Relaxed structures from a DFT study of these cases:
- H2 adsorbed on a full inhibitor layer of benzenethiol (bound by PhSH + OH* → C6H5S* + H2O; 2.7 per nm²) on amorphous Al2O3 with 7.2 OH per nm²
- the reaction C6H5S* + H2 → PhSH + H* at a full inhibitor layer of benzenethiol (bound by PhSH + OH* → C6H5S* + H2O; 2.7 per nm²) on amorphous Al2O3 with 7.2 OH per nm²

They can include metastable forms and reference structures, such as a clean host or a free molecule. Learned potentials proposed many of the starting structures, and made any amorphous part.

A slab (Al36C18H26O58S3), relaxed in r2SCAN+rVV10 with the first 52 atoms held:
141
Lattice="10.3634 0 0 -0.0736 10.699 0 0 0 32.5" pbc="T T F"
H 0.559 4.656 6
H 9.607 0.713 6.199
H 5.632 10.403 6.731
O 0.467 5.129 6.829
O 9.748 10.666 6.761
H 9.216 6.821 7.071
O 5.081 10.394 7.52
H 5.85 3.325 7.611
H 1.074 0.032 7.696
O 8.667 6.339 7.703
O 9.895 2.857 7.856
O 7.309 9.059 7.923
O 7.394 1.112 8.008
O 5.21 2.731 8.013
O 2.407 3.369 8.13
Al 9.449 4.684 8.081
Al 1.776 5.05 8.104
O 2.843 6.349 8.106
Al 8.641 10.293 8.097
O 1.708 0.529 8.281
Al 1.059 2.227 8.485
Al 5.694 1.061 8.626
O 7.882 4.029 8.639
O 9.609 8.793 8.656
Al 8.473 2.212 8.85
Al 5.698 9.097 8.78
Al 8.071 7.672 8.858
O 3.776 9.044 9.201
Al 3.864 3.176 9.336
O 0.419 4.942 9.326
O 9.387 0.712 9.424
Al 3.141 7.388 9.432
O 4.031 1.361 9.509
O 6.329 7.542 9.528
Al 2.936 10.63 9.5
O 5.972 10.427 9.972
Al 6.879 4.149 10.114
O 0.801 2.328 10.245
O 5.134 4.168 10.174
Al 10.305 8.272 10.16
O 1.593 7.613 10.329
O 9.011 7.104 10.36
O 7.605 2.534 10.503
O 2.728 4.054 10.619
Al 0.226 0.58 10.739
O 4.096 6.629 10.674
Al 0.954 4.024 10.781
O 1.936 10.629 10.955
O 7.274 5.504 11.122
Al 5.875 6.843 11.183
O 9.971 9.604 11.252
Al 4.009 4.947 11.604
Al 5.901 10.097 11.626
Al 8.886 5.933 11.701
O 10.056 4.549 11.951
Al 8.003 1.817 12.087
Al 1.991 7.267 12.08
O 9.73 1.311 12.237
O 6.396 8.441 12.193
O 4.394 10.537 12.433
O 6.879 0.544 12.575
O 2.482 5.654 12.571
O 5.235 5.979 12.626
O 0.282 7.443 12.681
Al 2.567 10.402 12.703
O 4.501 3.578 12.768
Al 10.094 9.136 12.9
O 2.741 8.534 13.045
O 7.598 3.114 13.166
O 2.293 1.437 13.32
O 8.62 5.946 13.502
O 0.88 10.222 13.559
Al 0.39 1.2 13.739
Al 3.476 2.6 13.827
Al 5.996 3.343 13.787
Al 9.697 4.383 13.805
Al 7.084 8.506 13.88
Al 5.365 0.259 13.96
O 8.833 8.633 13.99
Al 2.278 5.373 14.32
Al 5.137 6.154 14.334
O 0.295 2.912 14.352
O 5.049 1.907 14.472
O 0.561 5.52 14.523
Al 9.977 7.051 14.469
H 1.234 3.255 14.675
O 2.621 3.752 14.799
O 6.504 7.149 14.81
O 3.795 10.039 14.78
O 6.591 9.993 14.764
O 6.039 4.721 14.923
O 3.499 6.603 14.876
Al 2.867 8.367 14.903
O 9.417 0.913 15.038
Al 7.643 5.634 15.098
O 1.037 8.027 15.224
O 8.646 4.146 15.288
Al 8.01 0.041 15.699
H 3.685 10.451 15.659
Al 9.099 2.551 15.861
O 8.896 6.688 15.922
O 7.451 1.693 16.182
H 0.956 8.128 16.186
H 8.652 7.425 16.519
H 1.938 0.424 16.744
H 6.718 1.902 16.771
H 2.673 2.721 17.176
C 2.884 0.594 17.252
S 3.171 8.511 17.272
S 8.044 9.295 17.392
C 3.294 1.899 17.506
C 3.59 10.192 17.657
S 10.208 2.674 17.784
H 0.574 9.583 17.83
C 4.476 2.138 18.197
H 7.463 3.487 18.327
H 4.786 3.155 18.407
C 9.494 4.192 18.373
C 4.767 10.452 18.371
C 5.234 1.058 18.643
C 8.114 4.324 18.555
H 1.032 5.168 18.57
C 10.325 5.26 18.716
H 5.38 9.616 18.683
C 0.046 9.955 18.699
C 9.019 9.959 18.726
C 7.577 5.502 19.061
H 6.147 1.236 19.201
H 6.504 5.59 19.197
C 9.787 6.427 19.244
C 8.413 6.554 19.417
H 0.081 7.246 19.515
H 8 7.466 19.83
C 0.767 10.407 19.797
H 1.85 10.397 19.759
H 7.278 10.35 19.919
C 8.358 10.395 19.875
C 0.181 0.17 20.927
C 9.156 0.158 20.965
H 0.746 0.529 21.778
H 8.631 0.502 21.848

A slab (Al36C18H28O58S3), relaxed in r2SCAN+rVV10 with the first 52 atoms held:
143
Lattice="10.3634 0 0 -0.0736 10.699 0 0 0 32.5" pbc="T T F"
H 0.559 4.656 6
H 9.607 0.713 6.199
H 5.632 10.403 6.731
O 0.467 5.129 6.829
O 9.748 10.666 6.761
H 9.216 6.821 7.071
O 5.081 10.394 7.52
H 5.85 3.325 7.611
H 1.074 0.032 7.696
O 8.667 6.339 7.703
O 9.895 2.857 7.856
O 7.309 9.059 7.923
O 7.394 1.112 8.008
O 5.21 2.731 8.013
O 2.407 3.369 8.13
Al 9.449 4.684 8.081
Al 1.776 5.05 8.104
O 2.843 6.349 8.106
Al 8.641 10.293 8.097
O 1.708 0.529 8.281
Al 1.059 2.227 8.485
Al 5.694 1.061 8.626
O 7.882 4.029 8.639
O 9.609 8.793 8.656
Al 8.473 2.212 8.85
Al 5.698 9.097 8.78
Al 8.071 7.672 8.858
O 3.776 9.044 9.201
Al 3.864 3.176 9.336
O 0.419 4.942 9.326
O 9.387 0.712 9.424
Al 3.141 7.388 9.432
O 4.031 1.361 9.509
O 6.329 7.542 9.528
Al 2.936 10.63 9.5
O 5.972 10.427 9.972
Al 6.879 4.149 10.114
O 0.801 2.328 10.245
O 5.134 4.168 10.174
Al 10.305 8.272 10.16
O 1.593 7.613 10.329
O 9.011 7.104 10.36
O 7.605 2.534 10.503
O 2.728 4.054 10.619
Al 0.226 0.58 10.739
O 4.096 6.629 10.674
Al 0.954 4.024 10.781
O 1.936 10.629 10.955
O 7.274 5.504 11.122
Al 5.875 6.843 11.183
O 9.971 9.604 11.252
Al 4.009 4.947 11.604
Al 5.905 10.095 11.625
Al 8.883 5.933 11.701
O 10.056 4.548 11.951
Al 8.002 1.816 12.085
Al 1.992 7.267 12.079
O 9.73 1.311 12.242
O 6.398 8.437 12.188
O 4.397 10.536 12.427
O 6.884 0.539 12.577
O 2.483 5.655 12.574
O 5.238 5.979 12.626
O 0.283 7.45 12.685
Al 2.57 10.403 12.708
O 4.5 3.58 12.766
Al 10.094 9.143 12.901
O 2.745 8.533 13.04
O 7.589 3.109 13.16
O 2.286 1.445 13.309
O 8.623 5.956 13.503
O 0.881 10.225 13.565
Al 0.395 1.205 13.743
Al 3.472 2.603 13.819
Al 5.992 3.343 13.785
Al 9.704 4.385 13.803
Al 7.083 8.497 13.872
Al 5.358 0.26 13.957
O 8.831 8.648 13.995
Al 2.281 5.378 14.327
Al 5.142 6.152 14.333
O 0.297 2.912 14.374
O 5.039 1.907 14.469
O 0.562 5.521 14.517
Al 9.98 7.052 14.463
H 1.246 3.26 14.677
O 2.617 3.752 14.793
O 6.51 7.145 14.813
O 6.572 9.977 14.754
O 3.75 10.071 14.758
O 6.037 4.718 14.925
O 3.507 6.606 14.873
Al 2.87 8.37 14.895
O 9.427 0.915 15.058
Al 7.644 5.635 15.111
O 1.047 8.024 15.226
O 8.641 4.143 15.266
H 3.603 10.506 15.62
Al 8.009 0.02 15.671
Al 9.061 2.55 15.86
O 8.912 6.689 15.924
O 7.413 1.667 16.127
H 0.984 8.066 16.193
H 8.653 7.432 16.509
H 6.669 1.84 16.713
H 1.784 0.303 16.787
H 1.581 5.249 17.132
H 2.359 2.661 17.191
C 2.734 0.552 17.252
H 2.151 5.709 17.281
S 3.233 8.51 17.252
S 8.018 9.29 17.377
C 3.054 1.886 17.487
H 7.115 3.653 17.622
C 3.542 10.217 17.621
S 9.959 2.808 17.892
H 0.537 9.287 17.934
C 4.246 2.219 18.118
C 7.672 4.412 18.156
H 4.489 3.258 18.309
C 4.729 10.569 18.277
C 9.04 4.242 18.409
H 5.94 5.661 18.38
C 5.107 1.205 18.527
C 6.998 5.548 18.594
H 5.419 9.785 18.559
C 0.018 9.777 18.75
C 9.001 9.94 18.712
H 6.028 1.457 19.046
C 9.703 5.231 19.14
H 0.396 5.114 19.349
C 7.672 6.525 19.318
C 9.023 6.356 19.592
H 7.148 7.408 19.663
C 0.744 10.222 19.847
C 8.35 10.527 19.796
H 7.272 10.62 19.787
H 1.819 10.088 19.858
H 9.561 7.113 20.153
C 0.171 0.129 20.916
C 9.153 0.276 20.889
H 8.637 0.739 21.721
H 0.74 0.479 21.768

A slab (Al36C18H28O58S3), relaxed in r2SCAN+rVV10 with the first 52 atoms held:
143
Lattice="10.3634 0 0 -0.0736 10.699 0 0 0 32.5" pbc="T T F"
H 0.559 4.656 6
H 9.607 0.713 6.199
H 5.632 10.403 6.731
O 0.467 5.129 6.829
O 9.748 10.666 6.761
H 9.216 6.821 7.071
O 5.081 10.394 7.52
H 5.85 3.325 7.611
H 1.074 0.032 7.696
O 8.667 6.339 7.703
O 9.895 2.857 7.856
O 7.309 9.059 7.923
O 7.394 1.112 8.008
O 5.21 2.731 8.013
O 2.407 3.369 8.13
Al 9.449 4.684 8.081
Al 1.776 5.05 8.104
O 2.843 6.349 8.106
Al 8.641 10.293 8.097
O 1.708 0.529 8.281
Al 1.059 2.227 8.485
Al 5.694 1.061 8.626
O 7.882 4.029 8.639
O 9.609 8.793 8.656
Al 8.473 2.212 8.85
Al 5.698 9.097 8.78
Al 8.071 7.672 8.858
O 3.776 9.044 9.201
Al 3.864 3.176 9.336
O 0.419 4.942 9.326
O 9.387 0.712 9.424
Al 3.141 7.388 9.432
O 4.031 1.361 9.509
O 6.329 7.542 9.528
Al 2.936 10.63 9.5
O 5.972 10.427 9.972
Al 6.879 4.149 10.114
O 0.801 2.328 10.245
O 5.134 4.168 10.174
Al 10.305 8.272 10.16
O 1.593 7.613 10.329
O 9.011 7.104 10.36
O 7.605 2.534 10.503
O 2.728 4.054 10.619
Al 0.226 0.58 10.739
O 4.096 6.629 10.674
Al 0.954 4.024 10.781
O 1.936 10.629 10.955
O 7.274 5.504 11.122
Al 5.875 6.843 11.183
O 9.971 9.604 11.252
Al 4.009 4.947 11.604
Al 5.902 10.1 11.626
Al 8.884 5.933 11.705
O 10.052 4.548 11.95
Al 8.009 1.818 12.088
Al 1.993 7.266 12.078
O 9.732 1.307 12.235
O 6.397 8.444 12.196
O 4.395 10.538 12.433
O 6.877 0.552 12.575
O 2.481 5.651 12.567
O 5.235 5.98 12.621
O 0.284 7.442 12.683
Al 2.569 10.402 12.705
O 4.506 3.575 12.765
Al 10.093 9.136 12.899
O 2.745 8.531 13.043
O 7.624 3.115 13.182
O 2.292 1.437 13.323
O 8.613 5.939 13.511
O 0.882 10.218 13.561
Al 0.388 1.195 13.739
Al 3.479 2.6 13.828
Al 6.005 3.341 13.78
Al 9.673 4.378 13.809
Al 7.085 8.507 13.883
Al 5.367 0.261 13.959
O 8.834 8.63 13.988
O 0.281 2.91 14.345
Al 2.275 5.366 14.314
Al 5.14 6.152 14.326
O 5.056 1.909 14.47
O 0.557 5.51 14.517
Al 9.984 7.045 14.463
H 1.213 3.25 14.674
O 2.621 3.749 14.802
O 6.501 7.153 14.816
O 3.789 10.045 14.774
O 6.592 9.997 14.768
O 6.042 4.719 14.906
O 3.501 6.593 14.87
Al 2.878 8.362 14.898
O 9.404 0.906 15.025
Al 7.639 5.641 15.134
O 1.053 8.018 15.231
O 8.651 4.153 15.333
Al 8.008 0.04 15.711
H 3.682 10.458 15.653
Al 9.114 2.545 15.865
O 8.915 6.703 15.921
O 7.472 1.692 16.226
H 0.971 8.074 16.196
H 8.671 7.457 16.499
H 2.056 0.429 16.768
H 6.773 1.9 16.855
H 2.826 2.696 17.237
C 3 0.568 17.287
H 6.47 5.788 17.264
S 3.253 8.479 17.256
S 8.034 9.272 17.393
C 3.43 1.861 17.568
H 1.461 4.991 17.586
H 7.137 5.637 17.573
S 10.337 2.506 17.715
H 0.569 9.624 17.736
C 3.681 10.147 17.683
C 0.59 5.159 18.21
C 4.601 2.068 18.286
C 10.035 4.124 18.393
C 4.843 10.373 18.432
H 4.926 3.076 18.519
C 5.327 0.967 18.734
H 1.132 7.173 18.707
H 5.431 9.521 18.747
C 0.068 9.9 18.656
C 9.043 9.874 18.729
C 0.399 6.383 18.838
C 8.921 4.337 19.206
H 6.231 1.116 19.315
H 8.222 3.523 19.369
C 9.648 6.593 19.645
H 1.9 10.272 19.694
C 8.728 5.568 19.824
C 0.819 10.261 19.766
C 8.413 10.204 19.929
H 7.336 10.137 20.004
H 9.509 7.547 20.138
H 7.86 5.721 20.456
C 0.191 10.611 20.954
C 9.167 10.581 21.032
H 0.854 0.199 21.816
H 8.741 0.14 21.958

A slab (Al36C18H26O58S3), relaxed in r2SCAN+rVV10 with the first 52 atoms held:
141
Lattice="10.3634 0 0 -0.0736 10.699 0 0 0 32.5" pbc="T T F"
H 0.559 4.656 6
H 9.607 0.713 6.199
H 5.632 10.403 6.731
O 0.467 5.129 6.829
O 9.748 10.666 6.761
H 9.216 6.821 7.071
O 5.081 10.394 7.52
H 5.85 3.325 7.611
H 1.074 0.032 7.696
O 8.667 6.339 7.703
O 9.895 2.857 7.856
O 7.309 9.059 7.923
O 7.394 1.112 8.008
O 5.21 2.731 8.013
O 2.407 3.369 8.13
Al 9.449 4.684 8.081
Al 1.776 5.05 8.104
O 2.843 6.349 8.106
Al 8.641 10.293 8.097
O 1.708 0.529 8.281
Al 1.059 2.227 8.485
Al 5.694 1.061 8.626
O 7.882 4.029 8.639
O 9.609 8.793 8.656
Al 8.473 2.212 8.85
Al 5.698 9.097 8.78
Al 8.071 7.672 8.858
O 3.776 9.044 9.201
Al 3.864 3.176 9.336
O 0.419 4.942 9.326
O 9.387 0.712 9.424
Al 3.141 7.388 9.432
O 4.031 1.361 9.509
O 6.329 7.542 9.528
Al 2.936 10.63 9.5
O 5.972 10.427 9.972
Al 6.879 4.149 10.114
O 0.801 2.328 10.245
O 5.134 4.168 10.174
Al 10.305 8.272 10.16
O 1.593 7.613 10.329
O 9.011 7.104 10.36
O 7.605 2.534 10.503
O 2.728 4.054 10.619
Al 0.226 0.58 10.739
O 4.096 6.629 10.674
Al 0.954 4.024 10.781
O 1.936 10.629 10.955
O 7.274 5.504 11.122
Al 5.875 6.843 11.183
O 9.971 9.604 11.252
Al 4.009 4.947 11.604
Al 5.895 10.099 11.629
Al 8.883 5.927 11.703
O 10.072 4.557 11.959
Al 7.992 1.808 12.086
Al 2.002 7.283 12.076
O 9.716 1.3 12.233
O 6.386 8.442 12.192
O 4.394 10.557 12.441
O 6.884 0.524 12.591
O 2.473 5.653 12.56
O 5.237 5.978 12.619
O 0.313 7.475 12.706
Al 2.566 10.412 12.719
O 4.463 3.617 12.813
Al 10.101 9.164 12.905
O 2.776 8.53 13.047
O 7.542 3.099 13.141
O 2.266 1.476 13.283
O 8.646 5.979 13.495
O 0.895 10.246 13.552
Al 0.372 1.23 13.749
Al 3.478 2.567 13.798
Al 5.984 3.356 13.809
Al 9.74 4.385 13.823
Al 7.089 8.517 13.873
Al 5.36 0.261 13.979
O 8.836 8.663 13.99
Al 2.274 5.414 14.296
Al 5.154 6.165 14.325
O 0.193 2.887 14.408
O 5.025 1.915 14.479
O 0.579 5.541 14.55
Al 9.987 7.076 14.469
O 2.583 3.736 14.825
O 6.518 7.155 14.798
O 6.562 9.978 14.786
O 3.697 10.129 14.757
H 1.635 3.37 14.904
O 6.022 4.733 14.931
O 3.508 6.571 14.858
Al 2.891 8.372 14.901
O 9.453 0.836 15.073
Al 7.651 5.653 15.106
O 8.611 4.169 15.232
O 1.067 8.058 15.246
H 3.531 10.551 15.623
Al 8.026 0.009 15.698
Al 9.144 2.564 15.742
O 8.913 6.719 15.921
O 7.462 1.677 16.106
H 0.981 8.142 16.209
H 8.591 7.492 16.444
H 6.772 1.877 16.746
H 1.748 0 17.014
H 7.069 3.777 17.226
S 3.48 8.359 17.164
C 2.712 0.315 17.408
S 8.037 9.259 17.4
H 2.154 2.386 17.503
C 2.938 1.66 17.691
C 3.638 10.054 17.65
S 9.933 3.019 17.817
C 7.505 4.455 17.945
H -0.026 7.647 18.049
H 5.694 5.598 18.072
C 4.141 2.071 18.254
C 4.825 10.475 18.259
C 8.835 4.299 18.368
C 6.712 5.49 18.433
H 4.311 3.117 18.48
C 9.434 9.56 18.46
H 5.596 9.745 18.466
C 5.108 1.117 18.56
C 0.043 8.57 18.615
H 6.035 1.415 19.043
H 8.804 0.772 19.14
C 9.559 0.007 19.251
C 9.318 5.189 19.331
C 7.212 6.374 19.381
C 1.054 8.732 19.555
H -0.023 5.086 19.677
H 1.802 7.957 19.665
C 8.513 6.204 19.836
H 6.595 7.181 19.757
C 0.225 0.173 20.167
C 1.115 9.884 20.328
H 8.921 6.88 20.578
H 0.267 1.082 20.755
H 1.914 10.013 21.048

A slab (Al36C12H22O58S2), relaxed in r2SCAN+rVV10 with the first 52 atoms held:
130
Lattice="10.3634 0 0 -0.0736 10.699 0 0 0 32.5" pbc="T T F"
H 0.559 4.656 6
H 9.607 0.713 6.199
H 5.632 10.403 6.731
O 0.467 5.129 6.829
O 9.748 10.666 6.761
H 9.216 6.821 7.071
O 5.081 10.394 7.52
H 5.85 3.325 7.611
H 1.074 0.032 7.696
O 8.667 6.339 7.703
O 9.895 2.857 7.856
O 7.309 9.059 7.923
O 7.394 1.112 8.008
O 5.21 2.731 8.013
O 2.407 3.369 8.13
Al 9.449 4.684 8.081
Al 1.776 5.05 8.104
O 2.843 6.349 8.106
Al 8.641 10.293 8.097
O 1.708 0.529 8.281
Al 1.059 2.227 8.485
Al 5.694 1.061 8.626
O 7.882 4.029 8.639
O 9.609 8.793 8.656
Al 8.473 2.212 8.85
Al 5.698 9.097 8.78
Al 8.071 7.672 8.858
O 3.776 9.044 9.201
Al 3.864 3.176 9.336
O 0.419 4.942 9.326
O 9.387 0.712 9.424
Al 3.141 7.388 9.432
O 4.031 1.361 9.509
O 6.329 7.542 9.528
Al 2.936 10.63 9.5
O 5.972 10.427 9.972
Al 6.879 4.149 10.114
O 0.801 2.328 10.245
O 5.134 4.168 10.174
Al 10.305 8.272 10.16
O 1.593 7.613 10.329
O 9.011 7.104 10.36
O 7.605 2.534 10.503
O 2.728 4.054 10.619
Al 0.226 0.58 10.739
O 4.096 6.629 10.674
Al 0.954 4.024 10.781
O 1.936 10.629 10.955
O 7.274 5.504 11.122
Al 5.875 6.843 11.183
O 9.971 9.604 11.252
Al 4.009 4.947 11.604
Al 8.884 5.927 11.702
Al 5.906 10.107 11.659
O 10.086 4.562 11.948
Al 1.972 7.237 12.041
Al 7.992 1.816 12.098
O 9.721 1.303 12.22
O 6.463 8.455 12.187
O 6.905 0.522 12.615
O 2.508 5.657 12.607
O 5.248 5.99 12.633
O 4.409 10.538 12.569
O 0.305 7.461 12.699
Al 2.55 10.413 12.662
O 4.489 3.597 12.794
O 2.752 8.558 12.858
Al 10.101 9.159 12.903
O 7.562 3.11 13.165
O 2.306 1.446 13.291
O 8.69 5.95 13.494
O 0.907 10.239 13.528
Al 0.393 1.221 13.716
Al 3.52 2.547 13.784
Al 5.997 3.415 13.819
Al 9.761 4.382 13.813
Al 7.099 8.54 13.918
O 8.876 8.675 14.036
Al 5.372 0.243 14.097
H 4.819 8.164 14.144
O 0.224 2.884 14.349
Al 5.207 6.355 14.337
Al 2.316 5.37 14.352
O 5.053 1.923 14.521
Al 10.086 7.072 14.473
O 0.615 5.512 14.551
Al 3.176 8.26 14.567
O 2.611 3.677 14.833
H 1.662 3.321 14.889
O 6.057 4.805 14.911
O 6.702 7.145 14.885
O 6.634 10.025 14.881
O 9.505 0.843 15.044
O 3.523 6.47 15.011
O 3.693 10.009 15.033
Al 7.719 5.645 15.075
O 1.348 8.014 15.161
O 8.664 4.156 15.284
Al 9.268 2.565 15.742
H 3.202 10.462 15.73
Al 8.14 0.005 15.753
O 9.032 6.697 15.928
H 1.289 7.961 16.129
O 7.653 1.679 16.299
H 8.659 7.476 16.391
H 7.099 1.933 17.039
H 0.344 0.511 17.5
H 7.735 4.079 17.543
S 8.374 9.311 17.51
S 0.141 2.921 17.617
C 0.645 10.222 17.725
C 10.122 9.151 17.819
H 2.733 0.205 17.944
C 1.999 10.041 17.976
C 0.248 7.897 18.206
H 9.94 7.054 18.304
C 2.497 8.786 18.318
C 8.278 4.453 18.402
C 1.609 7.72 18.443
H 3.553 8.644 18.515
C 9.602 4.054 18.627
H 1.967 6.738 18.725
H 6.625 5.641 19.062
C 7.648 5.342 19.264
C 10.261 4.565 19.753
H 0.918 4.255 19.949
C 8.313 5.849 20.374
C 9.624 5.448 20.613
H 7.82 6.545 21.04
H 10.16 5.831 21.473
